Relaxed point defects in Ba2SnHfO6 (P4/mmm)

Each is one defect in a periodic cell, named by the atoms that it adds and removes. Nearby atoms may have rearranged, and its site needn't be the most stable one. Unless it was free, the lattice is the bulk crystal's, which may come from another functional.

O in place of one Hf atom (Ba20Hf9O61Sn10, charge -2), loosely relaxed in r2SCAN:
100
Lattice="-4.1606 -8.3212 0 -8.3212 4.1606 0 4.1606 0 -16.5726" pbc="T T T"
Ba -2.079 -6.226 -16.565
Ba -6.221 -2.065 -16.554
Ba -2.068 -2.068 -16.564
Ba -2.072 2.073 -16.561
O 0.007 -6.205 -14.595
Sn -8.321 -4.157 -14.604
O -6.201 -4.159 -14.588
O -6.232 0.015 -14.551
O 2.044 -0.003 -14.605
O -4.162 2.047 -14.604
O -4.162 -6.233 -14.538
Sn -4.139 -4.167 -14.495
Sn 0.012 -4.153 -14.518
O -2.066 -4.145 -14.525
O -4.135 -2.08 -14.511
O -0.015 -2.066 -14.531
Sn -4.161 -0.019 -14.497
O -2.082 -0.001 -14.502
Sn -0.018 0.029 -14.501
O -8.32 -4.165 -12.657
Ba 2.092 -2.057 -12.57
O -4.112 -4.151 -12.452
O 0.02 -4.104 -12.47
Ba -2.087 -2.101 -12.486
Ba -1.904 -6.376 -12.383
O -4.145 0.03 -12.429
O 0.012 0 -12.436
Ba -2.221 2.246 -12.401
Ba -6.428 -2.29 -12.3
O 2.119 -0.242 -10.567
O -4.403 2.116 -10.594
O -3.895 -6.288 -10.361
O -6.04 -4.267 -10.358
Hf -4.09 -4.226 -10.369
Hf 0.003 -4.127 -10.375
O -2.035 -4.016 -10.352
O -8.383 -1.911 -10.364
Hf -4.227 -0.082 -10.368
Hf -0.105 0.002 -10.369
O -4.139 -2.059 -10.339
O -0.065 -2.01 -10.333
O -6.236 0.002 -10.339
O -2.107 0.162 -10.349
O -4.871 3.445 -10.064
Ba -1.905 -6.347 -8.378
Ba -6.362 -6.073 -8.35
Ba -6.406 -2.264 -8.446
O -4.112 -4.168 -8.269
Ba -2.078 -2.11 -8.265
O -8.304 0.046 -8.256
O 0.071 0.015 -8.3
O -4.145 0.112 -8.308
Ba -6.251 2.086 -8.23
O -8.238 -4.089 -8.036
O -4.167 -6.228 -6.183
Hf -4.142 -4.162 -6.224
O -2.06 -4.138 -6.184
O -4.138 -2.067 -6.219
O 0.008 -2.056 -6.198
Hf -8.305 0.004 -6.205
O -6.228 0.035 -6.181
Hf -4.159 0.001 -6.23
O -2.076 0.003 -6.221
Hf -0.004 0.036 -6.229
O -10.412 -4.15 -6.13
Hf -8.317 -4.153 -6.125
O -6.206 -4.158 -6.095
O -8.313 -2.047 -6.088
O -4.155 2.077 -6.123
Ba -6.235 -6.231 -4.12
O -4.111 -4.143 -4.118
Ba -10.39 -2.06 -4.114
Ba -6.221 -2.073 -4.124
Ba -2.07 -2.069 -4.13
O -4.138 -0.009 -4.13
O -0.014 0.01 -4.129
O -8.315 0.051 -4.11
Ba -6.234 2.09 -4.106
O -8.318 -4.156 -4.039
O -4.15 -6.23 -2.071
O -6.219 -4.15 -2.07
Sn -4.146 -4.149 -2.069
O -2.067 -4.148 -2.058
O -8.311 -2.064 -2.07
O -4.147 -2.066 -2.077
Sn -8.31 0.011 -2.061
O -6.233 0.014 -2.093
Sn -4.155 0.01 -2.071
O -2.074 0.013 -2.061
Sn 0.006 0.012 -2.083
O -8.319 2.094 -2.055
O -4.151 2.084 -2.052
O -10.402 -4.152 -2.048
Sn -8.311 -4.147 -2.032
O -4.16 -8.306 -0.041
O -8.278 -4.145 -0.001
O -4.148 -4.123 -0.017
Ba -2.086 -2.076 -0.014
O -8.295 -0.028 -0.009
O -4.201 0.004 -0.013

O in place of one Hf atom (Ba20Hf9O61Sn10, charge -4), loosely relaxed in r2SCAN:
100
Lattice="-4.1606 -8.3212 0 -8.3212 4.1606 0 4.1606 0 -16.5726" pbc="T T T"
Ba -2.074 -6.248 -16.551
Ba -6.211 -2.085 -16.558
Ba -2.052 2.054 -16.557
O -4.142 -6.252 -14.599
O 0.011 -6.224 -14.597
Sn -8.299 -4.176 -14.583
O -6.187 -4.173 -14.637
O -2.05 -4.161 -14.553
O -4.122 -2.118 -14.576
O 0.028 -2.09 -14.554
O -2.075 -0.052 -14.641
O -6.218 -0.034 -14.577
O 2.062 -0.028 -14.567
O -4.146 2.019 -14.626
Sn -4.124 -4.195 -14.501
Sn 0.019 -4.17 -14.511
Sn -4.133 -0.059 -14.536
Sn -0.005 0.008 -14.492
O -8.257 -4.178 -12.644
Ba -6.073 1.973 -12.556
O -4.102 -4.159 -12.479
O 0.037 -4.101 -12.475
O -4.129 -0.071 -12.5
O -0.204 0.024 -12.489
Ba -2.063 -2.092 -12.441
Ba -1.862 -6.423 -12.256
Ba -6.372 -2.267 -12.296
Ba -2.219 2.224 -12.293
O 1.941 -0.41 -10.969
O -4.207 -6.248 -10.42
Hf -4.111 -4.195 -10.389
O -6.055 -4.135 -10.363
Hf 0.042 -4.125 -10.366
O -4.085 -2.126 -10.359
O -8.275 -1.902 -10.37
O -2.084 -0.052 -10.36
O -6.211 0.023 -10.382
Hf -4.153 -0.036 -10.38
Hf -0.047 0.014 -10.381
O -4.095 1.897 -10.371
O -2.023 -4.156 -10.344
O -0.086 -2.043 -10.275
O -2.195 -7.928 -9.778
Ba -6.372 -6.092 -8.478
Ba -6.398 -2.25 -8.491
Ba -6.021 2.251 -8.511
O -4.099 -4.187 -8.251
Ba -2.07 -2.063 -8.312
O -4.144 -0.044 -8.258
Ba -1.932 -6.13 -8.215
O -8.279 0.04 -8.241
O -0.173 0.013 -8.243
O -8.238 -4.163 -8.077
Hf -0.008 0.029 -6.254
Hf -8.312 -4.151 -6.176
Hf -4.15 -4.152 -6.217
O -10.41 -4.136 -6.168
O -2.048 -4.132 -6.162
O -4.139 -2.082 -6.152
Hf -8.26 0.05 -6.214
Hf -4.158 -0.002 -6.235
O -4.13 -6.225 -6.146
O -6.205 -4.152 -6.092
O 0.01 -2.054 -6.15
O -8.306 -2.043 -6.113
O -6.218 0.018 -6.128
O -2.086 -0.001 -6.108
O -4.156 2.069 -6.128
Ba -6.23 -6.248 -4.146
O -8.329 -4.171 -4.05
O -4.114 -4.163 -4.104
Ba -10.385 -2.069 -4.137
Ba -6.222 -2.078 -4.139
Ba -2.066 -2.071 -4.149
O -8.298 0.029 -4.101
O -4.162 -0.012 -4.1
O 0.021 0.009 -4.108
Ba -6.224 2.101 -4.143
O -4.14 -6.246 -2.053
O -6.213 -4.172 -2.075
Sn -4.141 -4.168 -2.07
O -2.063 -4.165 -2.068
O -8.3 -2.082 -2.071
O -4.143 -2.086 -2.07
Sn -8.304 -0.002 -2.069
O -6.227 -0.001 -2.057
Sn -4.146 -0.005 -2.066
O -2.063 -0.004 -2.071
Sn 0.016 -0.003 -2.081
O -8.308 2.08 -2.05
O -10.391 -4.163 -2.022
Sn -8.301 -4.167 -2.043
O -4.145 2.069 -2.048
O -8.256 -4.166 -0.016
O -4.141 -4.146 -0.021
Ba -6.211 -2.097 -0.001
Ba -2.08 -2.096 -0.004
O -8.327 -0.041 -0.032
O -4.136 -0.022 -0.018
O -0.018 -0.004 -0.032

O in place of one Hf atom (Ba20Hf9O61Sn10, charge -1, atomic moments summing to 0.9 μB), loosely relaxed in r2SCAN:
100
Lattice="-4.1606 -8.3212 0 -8.3212 4.1606 0 4.1606 0 -16.5726" pbc="T T T"
O -4.13 -4.148 -16.57
Ba -6.226 -2.067 -16.561
O 0.006 -6.214 -14.58
Sn -8.329 -4.163 -14.6
O -6.209 -4.154 -14.572
O 2.046 0.003 -14.608
O -4.162 2.049 -14.61
O -4.17 -6.233 -14.513
Sn -4.144 -4.162 -14.497
O -2.068 -4.153 -14.519
Sn 0.014 -4.154 -14.521
O -4.142 -2.072 -14.474
O -0.007 -2.063 -14.519
O -6.232 0.009 -14.518
Sn -4.163 -0.009 -14.496
O -2.078 -0.001 -14.469
Sn -0.009 0.026 -14.505
O -8.347 -4.188 -12.649
Ba 2.084 -2.064 -12.553
O -4.106 -4.165 -12.451
O 0.016 -4.107 -12.471
Ba -2.079 -2.116 -12.504
Ba -2.189 2.241 -12.453
Ba -1.931 -6.328 -12.422
O 0.063 0.014 -12.421
O -4.147 0.089 -12.41
Ba -6.433 -2.283 -12.325
O -3.876 -6.293 -10.365
O -6.045 -4.289 -10.354
Hf -4.1 -4.24 -10.371
Hf 0.003 -4.122 -10.374
O -2.026 -3.985 -10.358
O -4.154 -2.066 -10.356
O 0.019 -1.969 -10.355
O -8.36 -1.903 -10.357
O 2.326 -0.246 -10.372
Hf -4.234 -0.134 -10.364
Hf -0.165 0.026 -10.368
O -6.213 0.07 -10.356
O -2.121 0.172 -10.364
O -4.381 2.284 -10.378
O -8.802 -4.664 -10.309
Ba -6.424 -2.283 -8.436
Ba -1.945 -6.314 -8.339
Ba -6.334 -6.095 -8.301
O -4.094 -4.178 -8.275
O 0.015 -4.106 -8.26
O 0.058 0.021 -8.31
O -4.145 0.096 -8.317
Ba -2.078 -2.12 -8.236
Ba -6.261 2.08 -8.205
O -8.351 -4.195 -8.086
O -4.174 -6.235 -6.196
O -6.226 -4.159 -6.164
Hf -4.15 -4.166 -6.221
O -2.065 -4.159 -6.192
O -8.316 -2.067 -6.16
O -4.146 -2.078 -6.238
O -0.001 -2.063 -6.2
Hf -8.308 -0.002 -6.2
O -6.232 0.009 -6.2
Hf -4.166 -0.011 -6.218
O -2.081 -0.002 -6.235
Hf -0.009 0.027 -6.214
O -10.423 -4.154 -6.127
Hf -8.334 -4.17 -6.137
O -4.166 2.062 -6.126
Ba -6.245 -6.237 -4.113
O -8.315 -4.157 -4.061
O -4.138 -4.148 -4.125
Ba -10.397 -2.067 -4.108
Ba -6.233 -2.081 -4.123
Ba -2.076 -2.08 -4.121
O -8.315 0.022 -4.114
O -4.145 -0.024 -4.131
O -0.029 0.009 -4.128
Ba -6.245 2.079 -4.102
O -4.158 -6.234 -2.072
O -10.405 -4.158 -2.06
O -6.23 -4.155 -2.063
Sn -4.155 -4.154 -2.072
O -2.074 -4.155 -2.065
O -8.317 -2.074 -2.067
O -4.156 -2.075 -2.073
Sn -8.315 0.002 -2.062
O -6.238 0.005 -2.086
Sn -4.16 0.003 -2.071
O -2.081 0.005 -2.061
Sn -0.001 0.007 -2.082
O -8.322 2.086 -2.061
O -4.16 2.08 -2.06
Sn -8.319 -4.153 -2.039
O -4.155 -8.308 -0.04
Ba -6.244 -6.227 -0.005
O -4.147 -4.128 -0.014
Ba -6.231 -2.071 -0.002
Ba -2.09 -2.08 -0.02
O -8.302 -0.036 -0.005
O -4.207 0.007 -0.012
Ba -6.237 2.071 0.001

O in place of one Hf atom (Ba20Hf9O61Sn10, charge -3, atomic moments summing to 0.9 μB), loosely relaxed in r2SCAN:
100
Lattice="-4.1606 -8.3212 0 -8.3212 4.1606 0 4.1606 0 -16.5726" pbc="T T T"
Ba -6.223 -2.08 -16.56
Ba -2.069 2.063 -16.554
O -4.14 -6.238 -14.569
O 0.006 -6.207 -14.605
Sn -8.325 -4.162 -14.578
O -6.206 -4.165 -14.588
O -2.055 -4.14 -14.562
O -4.132 -2.101 -14.557
O 0.015 -2.07 -14.552
O -6.222 -0.01 -14.568
O -2.074 -0.021 -14.562
O 2.055 0.002 -14.599
O -4.154 2.037 -14.599
Sn -4.144 -4.172 -14.51
Sn 0.031 -4.143 -14.529
Sn -4.15 -0.036 -14.516
Sn -0.003 0.017 -14.501
O -8.301 -4.165 -12.632
Ba -1.946 -6.202 -12.473
O -4.086 -4.181 -12.477
O 0.027 -4.1 -12.487
Ba -2.077 -2.079 -12.472
O -4.137 -0.064 -12.479
O -0.068 0.015 -12.462
Ba -6.107 2.029 -12.47
Ba -6.412 -2.265 -12.29
Ba -2.264 2.236 -12.316
O 2.174 -0.009 -11.028
O -3.963 -6.274 -10.363
O -6.043 -4.223 -10.374
Hf -4.096 -4.187 -10.379
Hf 0.032 -4.131 -10.38
O -2.004 -3.997 -10.36
O -4.112 -2.137 -10.361
O 0.16 -1.993 -10.363
O -8.385 -1.902 -10.369
O -6.22 -0.074 -10.365
Hf -4.186 -0.047 -10.379
O -2.056 -0.038 -10.37
Hf -0.082 0.019 -10.376
O -4.173 1.89 -10.364
O 2.137 -0.004 -9.689
Ba -6.42 -6.086 -8.461
Ba -6.41 -2.269 -8.495
Ba -1.949 -6.176 -8.293
O -4.097 -4.185 -8.259
Ba -2.079 -2.085 -8.289
O -4.131 -0.062 -8.258
O -0.095 0.014 -8.272
O -8.287 0.056 -8.254
Ba -6.112 2.007 -8.295
O -8.292 -4.161 -8.095
O -4.138 -6.242 -6.154
Hf -8.328 -4.167 -6.177
Hf -4.154 -4.175 -6.223
O -2.053 -4.147 -6.168
O -4.132 -2.101 -6.157
O 0.015 -2.07 -6.172
Hf -8.286 0.014 -6.204
O -6.223 -0.005 -6.151
Hf -4.149 -0.035 -6.215
Hf -0.002 0.019 -6.24
O -10.417 -4.158 -6.145
O -6.216 -4.166 -6.138
O -8.315 -2.061 -6.13
O -2.078 -0.023 -6.147
O -4.155 2.05 -6.139
Ba -6.238 -6.251 -4.143
O -8.319 -4.17 -4.054
O -4.133 -4.172 -4.11
Ba -10.392 -2.08 -4.128
Ba -6.23 -2.091 -4.137
Ba -2.065 -2.084 -4.132
O -8.307 0.024 -4.105
O -4.15 -0.022 -4.105
O -0.001 -0.001 -4.113
Ba -6.229 2.084 -4.126
O -4.148 -6.243 -2.056
O -6.222 -4.166 -2.062
Sn -4.146 -4.163 -2.072
O -2.066 -4.164 -2.066
O -8.308 -2.08 -2.066
O -4.147 -2.083 -2.071
Sn -8.308 -0.002 -2.065
O -6.233 -0.002 -2.073
Sn -4.152 -0.004 -2.067
O -2.07 0 -2.056
Sn 0.008 -0.002 -2.079
O -8.313 2.08 -2.05
O -4.151 2.072 -2.055
O -10.399 -4.165 -2.044
Sn -8.312 -4.164 -2.045
Ba -6.237 -6.234 -0.002
O -8.289 -4.164 -0.013
O -4.136 -4.131 -0.025
Ba -6.222 -2.082 -0.003
Ba -2.077 -2.082 -0.003
O -8.308 -0.032 -0.02
O -4.176 -0.005 -0.018
O 0.002 -0.001 -0.03

O in place of one Hf atom (Ba20Hf9O61Sn10, charge +1, atomic moments summing to 0.9 μB), loosely relaxed in r2SCAN:
100
Lattice="-4.1606 -8.3212 0 -8.3212 4.1606 0 4.1606 0 -16.5726" pbc="T T T"
O -4.146 -4.152 -16.568
Ba -6.235 -2.067 -16.57
Sn -8.318 -4.16 -14.597
O 2.063 0.002 -14.584
O -4.161 2.061 -14.591
O -4.17 -6.237 -14.501
O 0.009 -6.226 -14.548
O -6.22 -4.152 -14.539
Sn -4.152 -4.165 -14.506
O -2.076 -4.163 -14.497
Sn 0.007 -4.161 -14.527
O -4.154 -2.073 -14.458
O -0.012 -2.069 -14.508
O -6.239 0.004 -14.506
Sn -4.169 -0.008 -14.497
O -2.08 0.003 -14.463
Sn -0.007 0.022 -14.505
O -8.365 -4.227 -12.612
O 0.011 -4.122 -12.465
Ba -2.084 -2.106 -12.522
Ba 2.072 -2.081 -12.547
Ba -2.172 2.199 -12.483
Ba -1.945 -6.325 -12.442
O -4.134 -4.173 -12.449
Ba -6.396 -2.217 -12.362
O 0.074 0.007 -12.418
O -4.159 0.095 -12.407
O -3.883 -6.295 -10.366
Hf -4.082 -4.242 -10.392
Hf 0.006 -4.113 -10.379
O -2.033 -3.999 -10.364
O -4.164 -2.076 -10.369
O 0.035 -1.982 -10.356
O -8.344 -1.921 -10.355
Hf -4.23 -0.147 -10.365
Hf -0.175 0.022 -10.371
O -6.211 0.088 -10.362
O -2.127 0.167 -10.369
O -6.07 -4.285 -10.347
O 2.364 -0.212 -10.318
O -4.37 2.334 -10.343
O -8.787 -4.649 -10.199
Ba -6.393 -2.224 -8.42
Ba -1.972 -6.285 -8.312
Ba -6.29 -6.162 -8.264
O -4.138 -4.184 -8.304
O 0.008 -4.119 -8.276
O 0.047 0.014 -8.318
O -4.156 0.087 -8.324
O -8.253 -4.204 -8.181
Ba -2.092 -2.11 -8.232
Ba -6.287 2.034 -8.189
O -4.166 -2.084 -6.259
O -4.187 -6.24 -6.219
O -10.416 -4.166 -6.182
O -6.267 -4.162 -6.234
Hf -4.168 -4.167 -6.216
O -2.091 -4.171 -6.232
O -8.334 -2.095 -6.205
O -0.014 -2.082 -6.219
Hf -8.323 -0.018 -6.197
O -6.248 -0.002 -6.212
Hf -4.175 -0.016 -6.218
O -2.087 -0.008 -6.246
Hf -0.016 0.016 -6.214
O -4.178 2.071 -6.159
Hf -8.359 -4.18 -6.088
Ba -6.245 -6.261 -4.108
Ba -2.11 -6.222 -4.103
O -8.326 -4.158 -4.103
O -4.174 -4.152 -4.144
Ba -6.234 -2.071 -4.115
Ba -2.088 -2.085 -4.112
O -8.334 -0.003 -4.128
O -4.156 -0.025 -4.141
O -0.024 -0.003 -4.141
Ba -6.269 2.053 -4.09
O -4.167 -6.239 -2.09
O -10.403 -4.163 -2.088
O -6.252 -4.162 -2.086
Sn -4.174 -4.159 -2.075
O -2.09 -4.164 -2.079
O -8.33 -2.087 -2.084
O -4.169 -2.081 -2.08
Sn -8.33 -0.007 -2.063
O -6.248 -0.004 -2.092
Sn -4.166 -0.001 -2.072
O -2.087 0.001 -2.073
Sn -0.003 -0.001 -2.084
O -8.33 2.076 -2.074
O -4.167 2.082 -2.084
Sn -8.329 -4.161 -2.038
O -4.148 -8.306 -0.042
Ba -6.251 -6.233 -0.012
O -4.166 -4.147 -0.015
Ba -6.238 -2.074 -0.006
Ba -2.093 -2.087 -0.024
O -8.311 -0.036 -0.003
O -4.197 0.006 -0.009
Ba -6.241 2.063 -0.009

O in place of one Sn atom (Ba20Hf10O61Sn9, charge -2), loosely relaxed in r2SCAN:
100
Lattice="-4.1606 -8.3212 0 -8.3212 4.1606 0 4.1606 0 -16.5726" pbc="T T T"
O 0.073 -0.037 -16.561
O -4.167 0.134 -16.559
Ba -1.915 -6.35 -16.507
Ba -2.184 2.245 -16.522
Ba -6.396 -2.247 -16.44
O -4.924 3.349 -14.86
O -3.907 -6.343 -14.5
O -0.026 -6.064 -14.519
O -6.033 -4.276 -14.516
Sn -4.078 -4.21 -14.508
O -2.081 -4.071 -14.5
Sn -0.004 -4.099 -14.506
O -4.141 -2.066 -14.532
O -0.113 -2.055 -14.518
Sn -4.229 -0.049 -14.511
Sn -0.097 -0.019 -14.515
O -6.253 0.088 -14.52
O -2.151 0.163 -14.515
O 2.141 -0.244 -14.249
O -4.313 2.136 -14.205
Ba -6.404 -2.267 -12.634
Ba -1.892 -6.361 -12.535
O -4.16 0.02 -12.453
O 0.002 -0.033 -12.46
Ba -2.173 2.247 -12.501
O -4.096 -4.166 -12.415
O 0 -4.083 -12.407
Ba -2.112 -2.095 -12.426
Ba -6.243 2.068 -12.325
O -8.271 -4.123 -12.234
Hf -4.144 -4.174 -10.377
Hf 0.003 -4.165 -10.356
Hf -4.169 -0.021 -10.377
O -2.086 -0.009 -10.36
Hf -0.014 0.022 -10.382
O -4.164 -6.244 -10.334
Hf -8.32 -4.166 -10.324
O -6.211 -4.168 -10.267
O -2.066 -4.149 -10.317
O -8.321 -2.057 -10.264
O -4.143 -2.085 -10.347
O -0.009 -2.066 -10.317
O -6.238 0.006 -10.317
O 2.058 -0.003 -10.288
O -4.166 2.057 -10.285
Ba -2.075 -6.236 -8.297
O -4.128 -4.161 -8.273
O 0.001 -4.137 -8.265
Ba -6.231 -2.087 -8.304
Ba -2.083 -2.084 -8.302
O -4.149 -0.015 -8.284
O -0.024 0.008 -8.287
Ba -6.239 2.081 -8.283
Ba -2.088 2.085 -8.299
O -8.317 -4.158 -8.207
O -4.158 -6.238 -6.213
O -10.405 -4.158 -6.198
Hf -8.317 -4.156 -6.192
O -6.231 -4.159 -6.205
Hf -4.157 -4.159 -6.219
O -2.073 -4.157 -6.202
O -8.318 -2.075 -6.206
O -4.159 -2.076 -6.218
O -0.001 -2.076 -6.208
Hf -8.318 0 -6.208
O -6.241 0.005 -6.23
Hf -4.164 0.001 -6.218
O -2.083 0.004 -6.206
Hf 0 0.006 -6.236
O -4.16 2.078 -6.199
O -4.149 -4.125 -4.151
O -0.005 0.006 -4.18
Ba -6.251 -6.229 -4.123
O -8.286 -4.148 -4.122
Ba -10.382 -2.068 -4.108
Ba -6.239 -2.075 -4.12
Ba -2.093 -2.083 -4.145
O -8.3 -0.032 -4.135
O -4.207 0.004 -4.147
Ba -6.234 2.074 -4.119
O -4.162 -6.204 -2.184
O -10.363 -4.159 -2.171
O -2.118 -0.004 -2.172
Sn -0.002 0.003 -2.177
O -8.328 2.053 -2.18
Sn -8.304 -4.171 -2.064
Sn -4.163 -4.154 -2.092
O -6.233 -4.149 -2.114
O -2.079 -4.146 -2.105
O -4.175 -2.063 -2.112
Sn -8.327 -0.005 -2.063
Sn -4.178 0.021 -2.072
O -4.177 2.073 -2.092
O -8.311 -2.068 -2.048
O -6.244 -0.007 -2.047
O -4.115 -8.278 -0.24
Ba -2.117 -2.104 -0.135
O -8.25 -4.182 -0.031
O -4.177 -4.086 -0.047
Ba -6.276 -2.097 -0.037

O in place of one Sn atom (Ba20Hf10O61Sn9, charge -4), loosely relaxed in r2SCAN:
100
Lattice="-4.1606 -8.3212 0 -8.3212 4.1606 0 4.1606 0 -16.5726" pbc="T T T"
Ba -6.415 -2.227 -16.465
Ba 2.243 -1.927 -16.461
Ba -1.945 -6.408 -16.445
Ba -2.229 2.249 -16.449
O -6.067 -4.115 -14.629
Sn -0.013 -4.115 -14.554
O -4.109 -2.052 -14.552
O -0.065 -2.109 -14.563
O -6.243 0.011 -14.579
Sn -4.154 -0.041 -14.562
Sn -0.048 -0.011 -14.557
O 1.898 -0.043 -14.585
O -4.165 -6.245 -14.503
O -0.04 -6.07 -14.489
Sn -4.125 -4.158 -14.548
O -2.114 -4.105 -14.476
O -2.057 -0.067 -14.514
O -4.125 1.914 -14.491
Ba 2.115 -2.07 -12.655
Ba -6.271 -2.045 -12.66
Ba -2.072 -6.232 -12.622
Ba -2.087 2.025 -12.634
Ba -2.087 -2.088 -12.472
O -4.181 -4.12 -12.418
O 0.005 -4.068 -12.434
O -4.157 -0.085 -12.435
O -0.028 -0.05 -12.427
O -8.973 -4.142 -12.318
O -7.52 -4.173 -12.225
O -4.167 -6.243 -10.359
Hf -4.179 -4.167 -10.379
O -2.073 -4.156 -10.365
Hf 0.002 -4.157 -10.402
O -8.321 -2.073 -10.351
Hf -4.167 -0.002 -10.398
Hf 0.009 0.002 -10.391
O -4.169 2.075 -10.358
Hf -8.316 -4.16 -10.338
O -4.147 -2.082 -10.308
O -0.022 -2.078 -10.301
O -6.242 0.001 -10.343
O -2.093 -0.007 -10.345
O 2.033 -0.002 -10.165
O -6.188 -4.161 -10.063
Ba -2.083 -6.232 -8.329
O -8.353 -4.167 -8.257
O -4.05 -4.179 -8.269
O -0.011 -4.168 -8.291
Ba -6.239 -2.07 -8.32
Ba -2.084 -2.085 -8.328
O -4.163 0.013 -8.29
O -0.068 0.018 -8.276
Ba -6.248 2.074 -8.327
Ba -2.082 2.069 -8.321
O -4.165 -6.241 -6.212
O -10.413 -4.162 -6.224
Hf -8.326 -4.16 -6.224
O -6.236 -4.163 -6.247
Hf -4.153 -4.161 -6.23
O -2.073 -4.155 -6.198
O -8.319 -2.081 -6.231
O -4.171 -2.077 -6.247
O 0.001 -2.079 -6.235
Hf -8.326 0 -6.229
O -6.247 0.008 -6.225
Hf -4.165 0.004 -6.227
O -2.09 -0.009 -6.202
Hf -0.009 0.001 -6.242
O -4.162 2.081 -6.221
O -8.315 -4.158 -4.167
O -4.141 -4.13 -4.168
O -8.333 -0.021 -4.169
O -4.184 -0.009 -4.17
O 0.001 -0.006 -4.177
Ba -6.246 -6.233 -4.116
Ba -10.391 -2.076 -4.11
Ba -6.242 -2.08 -4.127
Ba -2.094 -2.082 -4.111
Ba -6.241 2.071 -4.111
O -4.159 -6.213 -2.196
O -10.371 -4.163 -2.161
O -6.229 -4.136 -2.209
O -6.255 -0.028 -2.19
O -2.115 0.007 -2.179
Sn -0.004 -0.001 -2.153
O -8.326 2.051 -2.189
O -4.165 2.079 -2.183
Sn -8.302 -4.177 -2.091
O -2.082 -4.16 -2.138
Sn -4.153 -4.144 -2.092
O -8.316 -2.091 -2.147
O -4.17 -2.071 -2.144
Sn -8.334 -0.017 -2.093
Sn -4.182 0.015 -2.094
O -0.01 0.003 -0.204
O -8.192 -4.173 -0.076
O -4.23 -4.151 -0.07
Ba -6.247 -2.082 -0.058
O -8.273 -0.014 -0.072
O -4.25 0.005 -0.078

O in place of one Sn atom (Ba20Hf10O61Sn9, charge -1, atomic moments summing to 0.9 μB), loosely relaxed in r2SCAN:
100
Lattice="-4.1606 -8.3212 0 -8.3212 4.1606 0 4.1606 0 -16.5726" pbc="T T T"
Ba -2.168 2.237 -16.566
Ba -1.931 -6.324 -16.534
Ba -6.418 -2.274 -16.452
O 0.065 -0.032 -16.536
O -4.17 0.103 -16.531
O -3.91 -6.354 -14.506
O -0.008 -6.069 -14.505
O -6.049 -4.306 -14.501
Sn -4.091 -4.226 -14.507
O -2.08 -4.069 -14.504
Sn 0 -4.102 -14.509
O -4.156 -2.117 -14.5
O -0.048 -2.025 -14.502
O 2.338 -0.243 -14.51
Sn -4.228 -0.138 -14.509
Sn -0.18 0.002 -14.513
O -6.226 0.122 -14.501
O -2.195 0.171 -14.504
O -4.337 2.322 -14.508
O -4.618 3.682 -14.47
Ba -6.415 -2.274 -12.601
Ba -1.933 -6.317 -12.518
O 0.049 -0.025 -12.486
O -4.174 0.093 -12.486
Ba -2.165 2.224 -12.479
O -4.082 -4.199 -12.418
O -0.005 -4.068 -12.417
Ba -2.106 -2.118 -12.397
Ba -6.245 2.078 -12.367
O -8.344 -4.188 -12.251
Hf -4.155 -4.179 -10.38
Hf 0.006 -4.164 -10.36
O -4.153 -2.085 -10.384
Hf -4.174 -0.015 -10.375
O -2.09 -0.013 -10.398
Hf -0.016 0.016 -10.371
O -4.179 -6.249 -10.347
Hf -8.335 -4.17 -10.307
O -6.23 -4.167 -10.309
O -2.071 -4.16 -10.325
O -8.323 -2.066 -10.309
O -0.006 -2.066 -10.338
O -6.238 0.009 -10.346
O 2.051 0.001 -10.287
O -4.175 2.058 -10.278
Ba -2.079 -6.238 -8.283
O -4.144 -4.157 -8.281
O 0.003 -4.145 -8.275
Ba -6.242 -2.089 -8.296
Ba -2.079 -2.084 -8.285
O -4.154 -0.032 -8.297
O -0.04 0.005 -8.293
Ba -6.254 2.077 -8.272
Ba -2.092 2.076 -8.289
O -8.322 -4.161 -8.22
O -4.164 -6.243 -6.218
O -10.411 -4.166 -6.203
Hf -8.325 -4.161 -6.185
O -6.239 -4.166 -6.205
Hf -4.163 -4.163 -6.212
O -2.079 -4.163 -6.212
O -8.325 -2.083 -6.209
O -4.163 -2.083 -6.221
O -0.006 -2.082 -6.204
Hf -8.321 -0.007 -6.205
O -6.244 0 -6.235
Hf -4.167 -0.005 -6.211
O -2.089 -0.001 -6.204
Hf -0.007 -0.001 -6.227
O -4.166 2.074 -6.21
O -0.007 0.006 -4.164
Ba -6.25 -6.234 -4.117
O -8.297 -4.158 -4.118
O -4.147 -4.136 -4.143
Ba -10.393 -2.076 -4.098
Ba -6.238 -2.082 -4.125
Ba -2.097 -2.086 -4.14
O -8.305 -0.043 -4.133
O -4.216 0.001 -4.145
Ba -6.244 2.065 -4.115
O -2.124 -0.004 -2.165
Sn -0.01 -0.004 -2.153
O -8.328 2.04 -2.169
O -4.161 -6.213 -2.14
O -10.374 -4.165 -2.141
Sn -8.308 -4.175 -2.061
O -6.23 -4.154 -2.1
Sn -4.15 -4.153 -2.079
O -2.075 -4.151 -2.09
O -4.171 -2.064 -2.097
Sn -8.331 -0.016 -2.06
Sn -4.179 0.015 -2.071
O -4.178 2.069 -2.081
O -8.309 -2.076 -2.038
O -6.247 -0.014 -2.028
O -0.021 -0.027 -0.209
Ba -6.267 -2.122 -0.059
Ba -2.066 -2.069 -0.105
O -8.259 -4.19 -0.026
O -4.162 -4.083 -0.03
